Relaxed structures from a DFT study of interstitial F in amorphous In-Ga oxide (In:Ga = 2:1)

They can include metastable forms and reference structures, such as a clean host or a free molecule. Learned potentials proposed many of the starting structures, and made any amorphous part.

A periodic cell (FGa24In48O108, charge -1), relaxed in r2SCAN:
181
Lattice="13.1928 0 0 0 13.1928 0 0 0 13.1928" pbc="T T T"
O 4.593 10.516 0.081
In 11.264 12.067 0.131
O 9.337 3.212 0.161
In 1.262 6.863 0.203
O 12.501 7.964 0.186
O 4.006 2.772 0.277
In 8.314 9.209 0.319
In 4.715 7.129 0.406
Ga 0.378 1.641 0.483
In 0.585 9.761 0.521
O 6.649 2.616 0.634
In 3.194 11.961 0.617
In 8.069 12.3 0.732
O 9.636 0.466 0.785
Ga 10.972 7.044 0.923
O 6.647 8.01 0.872
O 1.802 0.3 1.242
Ga 10.743 4.142 1.247
O 12.357 0.525 1.322
O 5.544 5.403 1.293
In 7.528 6.093 1.346
O 4.643 0.271 1.434
Ga 5.256 3.656 1.37
O 1.432 2.909 1.496
O 7.214 10.65 1.62
O 12.19 10.833 1.636
O 9.665 5.753 1.696
In 8.393 2.101 1.808
O 3.866 8.251 1.88
In 5.339 9.69 1.869
O 1.856 10.782 1.876
O 12.235 4.931 2.219
O 1.158 7.473 2.209
O 9.199 8.866 2.182
In 3.095 1.627 2.323
O 10.38 2.678 2.375
O 7.414 0.259 2.459
In 0.404 12.399 2.527
Ga 0.395 3.801 2.72
O 11.373 7.592 2.69
O 4.322 11.335 2.845
In 10.943 9.759 2.946
O 4.384 3.213 2.956
Ga 5.636 12.751 2.978
Ga 11.388 1.349 3.181
O 7.386 3.158 3.324
O 7.459 6.418 3.363
In 13.009 6.574 3.636
In 2.709 7.771 3.6
O 12.864 2.398 3.693
O 1.423 4.917 3.741
In 9.638 6.464 3.702
In 7.987 9.767 3.707
O 9.481 11.207 3.736
Ga 2.752 10.93 3.809
O 11.947 12.883 3.787
O 6.019 8.943 3.873
O 4.222 6.391 4.038
O 4.883 0.862 4.061
O 2.229 1.066 4.166
Ga 5.94 7.035 4.157
Ga 5.824 2.508 4.255
O 1.126 11.602 4.321
O 6.641 11.716 4.271
O 9.814 1.351 4.436
In 8.429 12.896 4.423
O 9.591 4.538 4.483
Ga 8.636 2.946 4.748
In 3.337 4.582 4.66
O 3.152 9.42 4.781
O 11.927 9.648 4.751
O 9.131 8.12 4.877
O 1.108 7.417 5.082
O 11.461 6.435 5.188
O 7.199 1.595 5.288
O 5.288 3.934 5.28
Ga 3.495 0.418 5.382
In 12.457 11.548 5.392
In 0.774 2.061 5.452
In 5.501 10.455 5.5
O 3.646 11.772 5.498
O 2.398 3.305 6.006
In 10.946 4.549 6.028
O 6.415 6.911 5.965
In 10.889 8.393 6.12
O 7.515 9.729 6.089
Ga 7.888 7.93 6.337
O 12.199 2.836 6.386
O 9.303 3.014 6.511
In 10.433 1.165 6.554
O 8.804 12.894 6.566
O 12.118 13.191 6.634
O 4.475 1.2 6.75
O 1.822 0.816 6.89
In 5.588 5.085 6.928
O 3.652 5.989 6.884
Ga 0.87 7.49 6.875
In 2.558 10.492 6.909
In 6.527 0.69 7.033
O 0.52 11.027 7.138
O 4.637 9.682 7.243
O 10.547 10.289 7.189
O 6.364 11.803 7.293
Ga 3.064 2.242 7.5
O 9.282 7.597 7.495
In 8.536 11.018 7.492
O 12.4 8.108 7.622
O 0.715 5.905 7.824
O 2.138 8.556 7.763
In 4.129 7.752 7.883
O 7.302 4.757 7.973
O 4.243 3.7 8.092
O 11.011 4.788 8.072
In 0.437 12.96 8.113
In 2.469 4.979 8.44
O 1.447 3.132 8.517
In 12.304 3.139 8.502
In 8.737 3.264 8.522
In 12.189 10.077 8.491
O 3.405 11.742 8.509
O 10.339 1.84 8.603
Ga 5.164 11.116 8.552
O 7.205 1.748 8.666
O 5.91 7.103 8.733
In 12.24 6.189 9.12
O 8.073 9.697 9.131
Ga 9.314 8.18 9.243
O 12.78 1.326 9.354
O 3.427 1.477 9.489
Ga 7.059 5.687 9.549
O 12.177 11.939 9.509
O 3.075 6.779 9.668
O 0.695 9.967 9.829
O 8.977 12.263 9.825
In 10.798 0.325 9.939
In 4.832 3.058 9.943
O 5.633 12.532 9.851
O 4.974 9.944 10.007
Ga 3.489 12.868 9.999
O 10.592 7.021 10.111
O 1.519 12.829 10.115
In 1.421 1.871 10.199
O 10.423 9.589 10.157
O 12.521 4.308 10.278
O 8.536 4.447 10.273
O 8.025 7.167 10.277
In 1.776 8.308 10.342
In 7.425 0.502 10.368
In 6.362 8.469 10.351
O 5.692 4.906 10.552
O 13.187 7.309 10.625
O 3.129 4.189 10.692
Ga 8.925 10.638 10.75
Ga 0.365 11.479 10.834
Ga 4.111 5.899 11.013
O 9.036 1.674 11.221
O 6.153 2.121 11.193
In 11.671 8.528 11.498
In 9.414 6.039 11.564
O 5.041 7.418 11.592
In 5.548 11.241 11.631
O 7.38 9.915 11.669
O 11.454 0.383 11.889
O 3.92 12.878 11.865
In 7.698 3.42 11.982
Ga 12.416 4.341 12.069
O 12.432 10.624 12.129
O 1.28 2.163 12.159
O 1.873 8.609 12.448
F 1.594 11.424 12.387
O 6.826 12.854 12.361
O 7.764 5.422 12.634
Ga 10.32 1.708 12.657
In 2.422 3.867 12.723
O 9.456 11.042 12.72
In 5.267 1.127 12.828
O 11.089 5.44 12.815
O 3.194 5.894 12.79
O 9.864 7.881 12.771
O 0.695 4.987 12.889
O 11.926 2.852 13.124

A periodic cell (FGa24In48O108, charge -1), relaxed in HSE06:
181
Lattice="13.1928 0 0 0 13.1928 0 0 0 13.1928" pbc="T T T"
O 4.603 10.534 0.086
In 11.264 12.044 0.06
O 9.342 3.211 0.204
In 1.261 6.853 0.225
O 12.495 7.954 0.183
O 4.002 2.789 0.269
In 8.313 9.21 0.328
Ga 0.386 1.625 0.414
In 4.724 7.114 0.431
In 0.557 9.768 0.466
O 6.65 2.612 0.644
In 3.201 11.958 0.617
In 8.068 12.297 0.731
O 9.612 0.469 0.771
Ga 10.968 7.03 0.934
O 6.657 8.006 0.878
O 12.451 0.365 1.081
O 1.868 0.294 1.264
Ga 10.728 4.121 1.265
O 5.563 5.398 1.299
O 4.667 0.284 1.434
Ga 5.259 3.654 1.36
In 7.538 6.101 1.352
O 1.405 2.874 1.465
O 7.209 10.648 1.619
O 12.149 10.783 1.591
O 9.665 5.741 1.725
In 8.396 2.079 1.814
O 1.82 10.766 1.818
O 3.891 8.242 1.9
In 5.336 9.697 1.87
O 12.229 4.89 2.23
O 1.187 7.359 2.233
O 9.201 8.877 2.185
In 3.101 1.632 2.314
O 10.39 2.633 2.393
In 0.375 12.373 2.42
O 7.435 0.242 2.477
Ga 0.387 3.755 2.701
O 11.378 7.576 2.696
O 4.304 11.345 2.82
O 4.394 3.207 2.947
In 10.939 9.754 2.943
Ga 5.642 12.752 2.969
Ga 11.343 1.393 3.348
O 7.406 3.119 3.349
O 7.458 6.431 3.363
In 13.005 6.527 3.635
In 2.708 7.765 3.608
O 12.875 2.377 3.724
In 9.637 6.444 3.721
In 7.985 9.748 3.701
O 11.921 12.884 3.686
O 1.419 4.82 3.76
Ga 2.746 10.96 3.798
O 9.459 11.188 3.762
O 6.016 8.952 3.89
O 4.914 0.854 4.069
O 4.218 6.39 4.065
O 2.295 1.213 4.208
Ga 5.941 7.039 4.17
O 1.138 11.717 4.236
Ga 5.84 2.493 4.264
O 6.631 11.713 4.266
In 8.423 12.871 4.442
O 9.8 1.348 4.514
O 9.581 4.527 4.523
In 3.355 4.544 4.608
Ga 8.622 2.942 4.798
O 3.057 9.44 4.757
O 11.908 9.699 4.753
O 9.142 8.106 4.882
O 1.11 7.35 5.069
O 11.453 6.42 5.181
O 7.201 1.593 5.331
O 5.286 3.922 5.276
In 12.498 11.599 5.316
Ga 3.512 0.436 5.375
In 0.828 2.186 5.474
In 5.538 10.482 5.529
O 3.642 11.784 5.481
In 10.945 4.549 6.049
O 6.437 6.893 5.967
O 2.425 3.398 6.079
In 10.893 8.402 6.112
O 7.527 9.72 6.092
Ga 7.898 7.921 6.341
O 12.211 2.852 6.402
In 10.398 1.153 6.616
O 9.302 3.017 6.557
O 8.81 12.86 6.574
O 12.066 13.16 6.618
O 4.474 1.201 6.758
O 1.809 0.873 6.888
In 5.578 5.074 6.921
O 3.69 6.011 6.943
Ga 0.89 7.48 6.859
In 2.581 10.493 6.901
In 6.511 0.685 7.056
O 0.551 11.063 7.073
O 4.644 9.689 7.23
O 10.54 10.236 7.241
O 6.362 11.804 7.29
Ga 3.083 2.254 7.521
O 9.281 7.604 7.504
In 8.55 10.99 7.488
O 12.423 8.12 7.575
O 2.16 8.562 7.702
O 0.732 5.934 7.863
In 4.136 7.772 7.916
O 7.265 4.75 7.993
O 4.254 3.699 8.118
O 11.048 4.802 8.07
In 0.433 12.978 8.058
In 2.479 4.986 8.425
In 12.259 10.075 8.423
O 1.438 3.156 8.549
In 12.308 3.152 8.518
O 3.425 11.745 8.502
O 10.322 1.838 8.639
In 8.699 3.256 8.552
Ga 5.175 11.117 8.56
O 7.226 1.715 8.67
O 5.913 7.146 8.764
In 12.24 6.19 9.133
O 8.07 9.719 9.133
O 12.777 1.315 9.309
Ga 9.31 8.193 9.251
O 3.428 1.492 9.49
O 12.21 11.915 9.46
Ga 7.043 5.706 9.555
O 3.065 6.819 9.686
O 0.762 9.975 9.762
In 10.817 0.269 9.877
O 8.975 12.281 9.866
O 5.638 12.541 9.852
In 4.801 3.098 9.984
O 5 9.958 10.015
Ga 3.506 12.881 9.986
O 10.58 7.011 10.114
O 1.528 12.835 10.07
In 1.413 1.844 10.17
O 10.387 9.575 10.201
O 12.48 4.316 10.294
O 8.514 4.459 10.275
O 8.022 7.178 10.287
In 7.417 0.515 10.393
In 1.755 8.304 10.367
In 6.36 8.472 10.388
O 5.673 4.943 10.56
O 13.149 7.361 10.598
O 3.124 4.234 10.696
Ga 8.909 10.64 10.754
Ga 0.405 11.462 10.782
Ga 4.101 5.935 11.025
O 6.12 2.141 11.2
O 8.941 1.738 11.268
In 11.631 8.514 11.509
In 9.407 6.037 11.563
O 5.034 7.438 11.626
In 5.546 11.253 11.634
O 7.376 9.919 11.682
O 11.35 0.377 11.82
O 3.93 12.881 11.856
In 7.698 3.42 12.001
O 1.301 2.172 12.117
Ga 12.401 4.333 12.086
O 12.454 10.618 12.074
F 1.62 11.423 12.332
O 6.817 12.855 12.371
O 1.847 8.589 12.452
Ga 10.282 1.699 12.643
In 2.42 3.876 12.702
O 7.785 5.409 12.654
O 9.447 11.034 12.735
In 5.261 1.132 12.828
O 11.075 5.429 12.833
O 3.193 5.9 12.811
O 9.853 7.865 12.792
O 0.697 4.992 12.864
O 11.923 2.824 13.109
